Relaxed structures: Ca3PBrCl2

In Ca3PBrCl2, every P atom was replaced by As or Sb. Each began in the structure of Ca3PBrCl2, and the atoms and the lattice relaxed within its symmetry.

Ca3PBrCl2 (P4/mmm), relaxed in WC (Quantum ESPRESSO):
{"group": "P4/mmm", "cell": {"a": 5.733, "c": 5.605}, "sites": [["Br", "1b", 0, 0, 0.5], ["Ca", "1c", 0.5, 0.5, 0], ["Ca", "2e", 0, 0.5, 0.5], ["Cl", "2f", 0, 0.5, 0], ["P", "1d", 0.5, 0.5, 0.5]]}

Ca3PBrCl2 (P4/mmm), relaxed in BEEF-vdW (VASP):
{"group": "P4/mmm", "cell": {"a": 5.861, "c": 5.718}, "sites": [["Br", "1b", 0, 0, 0.5], ["Ca", "1c", 0.5, 0.5, 0], ["Ca", "2e", 0, 0.5, 0.5], ["Cl", "2f", 0, 0.5, 0], ["P", "1d", 0.5, 0.5, 0.5]]}

Ca3PBrCl2 (P4/mmm), relaxed in revTPSS (VASP):
{"group": "P4/mmm", "cell": {"a": 5.803, "c": 5.675}, "sites": [["Br", "1b", 0, 0, 0.5], ["Ca", "1c", 0.5, 0.5, 0], ["Ca", "2e", 0, 0.5, 0.5], ["Cl", "2f", 0, 0.5, 0], ["P", "1d", 0.5, 0.5, 0.5]]}

Ca3PBrCl2 (P4/mmm), relaxed in r2SCANh (VASP):
{"group": "P4/mmm", "cell": {"a": 5.794, "c": 5.665}, "sites": [["Br", "1b", 0, 0, 0.5], ["Ca", "1c", 0.5, 0.5, 0], ["Ca", "2e", 0, 0.5, 0.5], ["Cl", "2f", 0, 0.5, 0], ["P", "1d", 0.5, 0.5, 0.5]]}

Ca3PBrCl2 (P4/mmm), relaxed in BLYP (SIESTA):
{"group": "P4/mmm", "cell": {"a": 5.919, "c": 5.764}, "sites": [["Br", "1b", 0, 0, 0.5], ["Ca", "1c", 0.5, 0.5, 0], ["Ca", "2e", 0, 0.5, 0.5], ["Cl", "2f", 0, 0.5, 0], ["P", "1d", 0.5, 0.5, 0.5]]}

Ca3AsBrCl2 (P4/mmm), relaxed in HSE06 (VASP):
{"group": "P4/mmm", "cell": {"a": 5.872, "c": 5.744}, "sites": [["As", "1d", 0.5, 0.5, 0.5], ["Br", "1b", 0, 0, 0.5], ["Ca", "1c", 0.5, 0.5, 0], ["Ca", "2e", 0, 0.5, 0.5], ["Cl", "2f", 0, 0.5, 0]]}

Ca3AsBrCl2 (P4/mmm), relaxed in PBEsol (GPAW):
{"group": "P4/mmm", "cell": {"a": 5.793, "c": 5.672}, "sites": [["As", "1d", 0.5, 0.5, 0.5], ["Br", "1b", 0, 0, 0.5], ["Ca", "1c", 0.5, 0.5, 0], ["Ca", "2e", 0, 0.5, 0.5], ["Cl", "2f", 0, 0.5, 0]]}

Ca3AsBrCl2 (P4/mmm), relaxed in WC (Quantum ESPRESSO):
{"group": "P4/mmm", "cell": {"a": 5.787, "c": 5.664}, "sites": [["As", "1d", 0.5, 0.5, 0.5], ["Br", "1b", 0, 0, 0.5], ["Ca", "1c", 0.5, 0.5, 0], ["Ca", "2e", 0, 0.5, 0.5], ["Cl", "2f", 0, 0.5, 0]]}

Ca3AsBrCl2 (P4/mmm), relaxed in BEEF-vdW (VASP):
{"group": "P4/mmm", "cell": {"a": 5.932, "c": 5.795}, "sites": [["As", "1d", 0.5, 0.5, 0.5], ["Br", "1b", 0, 0, 0.5], ["Ca", "1c", 0.5, 0.5, 0], ["Ca", "2e", 0, 0.5, 0.5], ["Cl", "2f", 0, 0.5, 0]]}

Ca3AsBrCl2 (P4/mmm), relaxed in revTPSS (VASP):
{"group": "P4/mmm", "cell": {"a": 5.862, "c": 5.74}, "sites": [["As", "1d", 0.5, 0.5, 0.5], ["Br", "1b", 0, 0, 0.5], ["Ca", "1c", 0.5, 0.5, 0], ["Ca", "2e", 0, 0.5, 0.5], ["Cl", "2f", 0, 0.5, 0]]}

Ca3AsBrCl2 (P4/mmm), relaxed in r2SCANh (VASP):
{"group": "P4/mmm", "cell": {"a": 5.853, "c": 5.729}, "sites": [["As", "1d", 0.5, 0.5, 0.5], ["Br", "1b", 0, 0, 0.5], ["Ca", "1c", 0.5, 0.5, 0], ["Ca", "2e", 0, 0.5, 0.5], ["Cl", "2f", 0, 0.5, 0]]}

Ca3AsBrCl2 (P4/mmm), relaxed in BLYP (SIESTA):
{"group": "P4/mmm", "cell": {"a": 5.983, "c": 5.832}, "sites": [["As", "1d", 0.5, 0.5, 0.5], ["Br", "1b", 0, 0, 0.5], ["Ca", "1c", 0.5, 0.5, 0], ["Ca", "2e", 0, 0.5, 0.5], ["Cl", "2f", 0, 0.5, 0]]}

Ca3SbBrCl2 (P4/mmm), relaxed in HSE06 (VASP):
{"group": "P4/mmm", "cell": {"a": 6.063, "c": 5.954}, "sites": [["Br", "1b", 0, 0, 0.5], ["Ca", "1c", 0.5, 0.5, 0], ["Ca", "2e", 0, 0.5, 0.5], ["Cl", "2f", 0, 0.5, 0], ["Sb", "1d", 0.5, 0.5, 0.5]]}

Ca3SbBrCl2 (P4/mmm), relaxed in PBEsol (GPAW):
{"group": "P4/mmm", "cell": {"a": 5.971, "c": 5.869}, "sites": [["Br", "1b", 0, 0, 0.5], ["Ca", "1c", 0.5, 0.5, 0], ["Ca", "2e", 0, 0.5, 0.5], ["Cl", "2f", 0, 0.5, 0], ["Sb", "1d", 0.5, 0.5, 0.5]]}

Ca3SbBrCl2 (P4/mmm), relaxed in WC (Quantum ESPRESSO):
{"group": "P4/mmm", "cell": {"a": 5.973, "c": 5.87}, "sites": [["Br", "1b", 0, 0, 0.5], ["Ca", "1c", 0.5, 0.5, 0], ["Ca", "2e", 0, 0.5, 0.5], ["Cl", "2f", 0, 0.5, 0], ["Sb", "1d", 0.5, 0.5, 0.5]]}

Ca3SbBrCl2 (P4/mmm), relaxed in BEEF-vdW (VASP):
{"group": "P4/mmm", "cell": {"a": 6.119, "c": 6.003}, "sites": [["Br", "1b", 0, 0, 0.5], ["Ca", "1c", 0.5, 0.5, 0], ["Ca", "2e", 0, 0.5, 0.5], ["Cl", "2f", 0, 0.5, 0], ["Sb", "1d", 0.5, 0.5, 0.5]]}

Ca3SbBrCl2 (P4/mmm), relaxed in revTPSS (VASP):
{"group": "P4/mmm", "cell": {"a": 6.049, "c": 5.943}, "sites": [["Br", "1b", 0, 0, 0.5], ["Ca", "1c", 0.5, 0.5, 0], ["Ca", "2e", 0, 0.5, 0.5], ["Cl", "2f", 0, 0.5, 0], ["Sb", "1d", 0.5, 0.5, 0.5]]}

Ca3SbBrCl2 (P4/mmm), relaxed in r2SCANh (VASP):
{"group": "P4/mmm", "cell": {"a": 6.046, "c": 5.938}, "sites": [["Br", "1b", 0, 0, 0.5], ["Ca", "1c", 0.5, 0.5, 0], ["Ca", "2e", 0, 0.5, 0.5], ["Cl", "2f", 0, 0.5, 0], ["Sb", "1d", 0.5, 0.5, 0.5]]}

Ca3SbBrCl2 (P4/mmm), relaxed in BLYP (SIESTA):
{"group": "P4/mmm", "cell": {"a": 6.168, "c": 6.04}, "sites": [["Br", "1b", 0, 0, 0.5], ["Ca", "1c", 0.5, 0.5, 0], ["Ca", "2e", 0, 0.5, 0.5], ["Cl", "2f", 0, 0.5, 0], ["Sb", "1d", 0.5, 0.5, 0.5]]}

Ca3AsBrCl2 (P4/mmm), held on the lattice of Ca3PBrCl2, relaxed in HSE06 (VASP):
{"group": "P4/mmm", "cell": {"a": 5.81, "c": 5.676}, "sites": [["As", "1d", 0.5, 0.5, 0.5], ["Br", "1b", 0, 0, 0.5], ["Ca", "1c", 0.5, 0.5, 0], ["Ca", "2e", 0, 0.5, 0.5], ["Cl", "2f", 0, 0.5, 0]]}

Ca3AsBrCl2 (P4/mmm), held on the lattice of Ca3PBrCl2, relaxed in PBEsol (GPAW):
{"group": "P4/mmm", "cell": {"a": 5.733, "c": 5.606}, "sites": [["As", "1d", 0.5, 0.5, 0.5], ["Br", "1b", 0, 0, 0.5], ["Ca", "1c", 0.5, 0.5, 0], ["Ca", "2e", 0, 0.5, 0.5], ["Cl", "2f", 0, 0.5, 0]]}

Ca3AsBrCl2 (P4/mmm), held on the lattice of Ca3PBrCl2, relaxed in r2SCAN (VASP):
{"group": "P4/mmm", "cell": {"a": 5.795, "c": 5.665}, "sites": [["As", "1d", 0.5, 0.5, 0.5], ["Br", "1b", 0, 0, 0.5], ["Ca", "1c", 0.5, 0.5, 0], ["Ca", "2e", 0, 0.5, 0.5], ["Cl", "2f", 0, 0.5, 0]]}

Ca3AsBrCl2 (P4/mmm), held on the lattice of Ca3PBrCl2, relaxed in WC (Quantum ESPRESSO):
{"group": "P4/mmm", "cell": {"a": 5.733, "c": 5.605}, "sites": [["As", "1d", 0.5, 0.5, 0.5], ["Br", "1b", 0, 0, 0.5], ["Ca", "1c", 0.5, 0.5, 0], ["Ca", "2e", 0, 0.5, 0.5], ["Cl", "2f", 0, 0.5, 0]]}

Ca3AsBrCl2 (P4/mmm), held on the lattice of Ca3PBrCl2, relaxed in BEEF-vdW (VASP):
{"group": "P4/mmm", "cell": {"a": 5.861, "c": 5.718}, "sites": [["As", "1d", 0.5, 0.5, 0.5], ["Br", "1b", 0, 0, 0.5], ["Ca", "1c", 0.5, 0.5, 0], ["Ca", "2e", 0, 0.5, 0.5], ["Cl", "2f", 0, 0.5, 0]]}

Ca3AsBrCl2 (P4/mmm), held on the lattice of Ca3PBrCl2, relaxed in revTPSS (VASP):
{"group": "P4/mmm", "cell": {"a": 5.803, "c": 5.675}, "sites": [["As", "1d", 0.5, 0.5, 0.5], ["Br", "1b", 0, 0, 0.5], ["Ca", "1c", 0.5, 0.5, 0], ["Ca", "2e", 0, 0.5, 0.5], ["Cl", "2f", 0, 0.5, 0]]}

Ca3AsBrCl2 (P4/mmm), held on the lattice of Ca3PBrCl2, relaxed in r2SCANh (VASP):
{"group": "P4/mmm", "cell": {"a": 5.794, "c": 5.665}, "sites": [["As", "1d", 0.5, 0.5, 0.5], ["Br", "1b", 0, 0, 0.5], ["Ca", "1c", 0.5, 0.5, 0], ["Ca", "2e", 0, 0.5, 0.5], ["Cl", "2f", 0, 0.5, 0]]}

Ca3AsBrCl2 (P4/mmm), held on the lattice of Ca3PBrCl2, relaxed in BLYP (SIESTA):
{"group": "P4/mmm", "cell": {"a": 5.919, "c": 5.764}, "sites": [["As", "1d", 0.5, 0.5, 0.5], ["Br", "1b", 0, 0, 0.5], ["Ca", "1c", 0.5, 0.5, 0], ["Ca", "2e", 0, 0.5, 0.5], ["Cl", "2f", 0, 0.5, 0]]}
